Relaxed structures from a DFT study of these cases:
- the reaction Ru(tmm)(CO)3 → Ru(tmm)(CO)2* + CO (Ru(tmm)(CO)3 = tricarbonyl(trimethylenemethane)ruthenium) on amorphous TiO2 with 4.1 OH per nm²
- the reaction O-H* + Ru(tmm)(CO)3 → O-Ru(CO)3(tmm·H)* (Ru(tmm)(CO)3 = tricarbonyl(trimethylenemethane)ruthenium) on amorphous TiO2 with 4.1 OH per nm²
- tricarbonyl(trimethylenemethane)ruthenium adsorbed on amorphous TiO2 with 4.1 OH per nm²

They can include metastable forms and reference structures, such as a clean host or a free molecule. Learned potentials proposed many of the starting structures, and made any amorphous part.

A slab (C7H12O78RuTi36), relaxed in r2SCAN+rVV10 with the first 47 atoms held:
134
Lattice="13 0 0 -6.5 11.2583 0 0 0 32.5" pbc="T T F"
O 7.145 3.862 6
O -3.152 5.491 6.403
O 4.19 3.112 6.476
O 3.922 0.177 6.751
Ti 8.773 4.061 6.781
O -2.293 8.465 6.923
O 9.6 2.466 7.042
Ti 5.65 3.967 7.07
Ti -2.344 6.75 7.476
Ti 3.905 1.723 7.724
O 5.365 5.664 7.66
Ti -2.189 10.043 7.885
O -0.652 6.258 7.987
Ti 9.406 1.253 8.396
O 8.118 4.448 8.43
O 4.618 8.38 8.356
O 4.009 11.092 8.418
O 5.609 2.754 8.466
O 7.615 0.843 8.588
O 2.293 1.978 8.579
O -0.467 9.516 8.633
O -3.709 9.711 8.83
Ti 5.281 6.845 9.042
O 4.681 0.531 9.054
O -3.212 6.684 9.059
O 7.301 7.459 9.077
O 1.489 4.777 9.332
O 6.505 10.214 9.358
Ti 4.756 9.804 9.48
Ti 6.247 1.338 9.596
Ti 8.244 5.801 9.605
Ti 0.102 5.889 9.558
Ti -5.104 9.102 9.731
O 9.808 2.031 9.946
O 3.756 6.204 9.909
Ti 1.299 1.832 10.098
Ti 0.307 9.35 10.187
O 2.165 9.78 10.227
O -0.526 1.768 10.281
O 6.402 5.481 10.282
O 0.693 7.411 10.531
Ti 2.87 4.807 10.566
O -1.097 5.112 10.661
O 4.293 3.589 10.766
O 5.373 8.192 10.752
O -0.17 11.157 10.923
O 1.778 0.325 10.963
O 6.785 2.573 11.069
Ti 10.989 1.425 11.198
O 8.903 5.043 11.157
O 1.811 3.083 11.339
O -1.386 8.986 11.284
O 4.386 10.727 11.272
Ti 5.808 4.257 11.443
O -4.395 8.743 11.43
Ti -2.453 4.952 11.839
Ti 2.662 10.135 11.959
O 10.701 3.054 12.15
O 1.961 5.518 12.101
O 8.772 0.724 12.163
Ti 1.511 7.3 12.295
Ti -2.845 8.579 12.332
O 4.679 5.594 12.353
Ti 5.07 7.508 12.362
O 3.124 8.134 12.353
O 0.932 9.353 12.431
O -2.435 6.767 12.533
Ti -0.755 10.422 12.623
Ti 2.144 0.101 12.739
Ti 7.456 1.85 12.68
O -2.708 10.613 12.733
O 6.791 6.984 13.004
O 11.918 1.185 13.097
Ti 1.864 3.416 13.207
O 6.321 3.896 13.315
O 5.467 8.998 13.442
O 6.252 0.751 13.452
O 2.147 1.666 13.593
O -5.576 10.348 13.635
O -2.24 4.743 13.792
Ti -1.462 3.002 13.884
O 0.244 3.714 13.902
O 0.499 6.894 13.857
Ti 5.413 10.805 13.927
H 0.252 5.96 13.964
Ti 7.318 8.362 14.017
O -1.161 9.182 13.986
O 3.481 10.482 14.021
O 8.365 2.611 14.132
O -3.779 8.183 14.06
O 3.245 4.042 14.234
Ti 4.77 4.977 14.177
Ti -2.929 6.436 14.43
O 4.353 6.717 14.635
H 7.074 0.375 15
O 8.524 5.619 15.016
Ti 7.481 4.172 15.056
H 4.122 1.97 15.34
Ti -0.366 8.265 15.308
O 10.759 2.404 15.373
O 1.397 8.867 15.396
O -1.626 6.845 15.536
O 7.854 0.339 15.583
Ti 2.704 10.047 15.641
O 5.876 4.731 15.663
O 6.704 8.12 15.694
O 5.776 11.083 15.678
H 4.87 0.337 15.763
Ti 9.038 1.875 15.807
C 4.488 1.293 16.102
Ti 4.998 7.547 16.144
H 6.243 10.373 16.146
O 3.973 8.986 16.441
O 8.143 3.212 16.538
O 0.673 2.428 16.563
O 9.806 0.351 16.832
H 10.776 0.344 16.887
O -0.866 9.063 16.866
C 1.55 1.859 17.027
H 3.879 3.684 17.124
C 4.964 1.815 17.347
H -1.704 8.805 17.265
O -3.929 9.354 17.303
C -3.782 10.473 17.518
H 5.345 5.644 17.551
O 4.944 6.522 17.621
Ru 3.088 1.056 17.833
C 4.256 2.96 17.835
H -0.806 11.143 18.011
C 5.274 0.83 18.333
H 4.487 3.335 18.825
H 5.517 1.16 19.336
C 2.459 1.135 19.641
O 2.125 1.195 20.732
